Relaxed crystal structures

AgIn2S3I (Cm), relaxed in r2SCAN:
{"group": "Cm", "cell": {"a": 13.618, "b": 4.02, "c": 7.372, "beta": 99.53}, "sites": [["Ag", "2a", 0, 0, 0], ["In", "2a", 0.2672, 0, 0.7195], ["In", "2a", 0.512, 0, 0.4853], ["S", "2a", 0.4502, 0, 0.7855], ["S", "2a", 0.7013, 0, 0.5335], ["S", "2a", 0.9503, 0, 0.3116], ["I", "2a", 0.2151, 0, 0.0612]]}

AgTeS (Cc), relaxed in r2SCAN:
{"group": "Cc", "cell": {"a": 7.018, "b": 11.856, "c": 8.646, "beta": 117.56}, "sites": [["Te", "4a", 0, 0.0931, 0], ["Ag", "4a", 0.0572, 0.4568, 0.9912], ["Ag", "4a", 0.0321, 0.7534, 0.0991], ["S", "4a", 0.2345, 0.1353, 0.8737], ["Te", "4a", 0.7577, 0.2864, 0.905], ["S", "4a", 0.7462, 0.9598, 0.7995]]}

AgAsS2 (Cc), relaxed in r2SCAN:
{"group": "Cc", "cell": {"a": 12.427, "b": 5.474, "c": 5.454, "beta": 112.36}, "sites": [["As", "4a", 0.018, 0.2801, 0.016], ["S", "4a", -0.0206, 0.3085, 0.404], ["S", "4a", 0.2086, 0.271, 0.1787], ["Ag", "4a", 0.2551, 0.2237, 0.7424]]}

AgSbS2 (Cc), relaxed in r2SCAN:
{"group": "Cc", "cell": {"a": 12.731, "b": 5.633, "c": 5.631, "beta": 113.85}, "sites": [["Sb", "4a", 0.012, 0.2647, 0.005], ["S", "4a", 0.9799, 0.2919, 0.4233], ["S", "4a", 0.2165, 0.2601, 0.1982], ["Ag", "4a", 0.2572, 0.2432, 0.7714]]}

AgAsSeS (Cc), relaxed in r2SCAN:
{"group": "Cc", "cell": {"a": 12.491, "b": 5.579, "c": 5.716, "beta": 113.78}, "sites": [["As", "4a", 0.02, 0.2803, 0.012], ["Se", "4a", 0.9803, 0.2871, 0.4068], ["S", "4a", 0.2107, 0.2744, 0.1775], ["Ag", "4a", 0.2472, 0.2024, 0.7641]]}

AgBiS2 (R-3m), relaxed in r2SCAN:
{"group": "R-3m", "cell": {"a": 4.027, "c": 19.007}, "sites": [["Ag", "3a", 0, 0, 0], ["Bi", "3b", 0, 0, 0.5], ["S", "6c", 0, 0, 0.2525]]}

AgAsSeS (Pc), relaxed in r2SCAN:
{"group": "Pc", "cell": {"a": 5.652, "b": 5.593, "c": 5.715, "beta": 93.08}, "sites": [["As", "2a", 0.04, 0.2758, 0.008], ["Se", "2a", 0.9669, 0.2889, 0.5737], ["S", "2a", 0.4262, 0.2621, 0.0342], ["Ag", "2a", 0.5017, 0.2085, 0.4882]]}
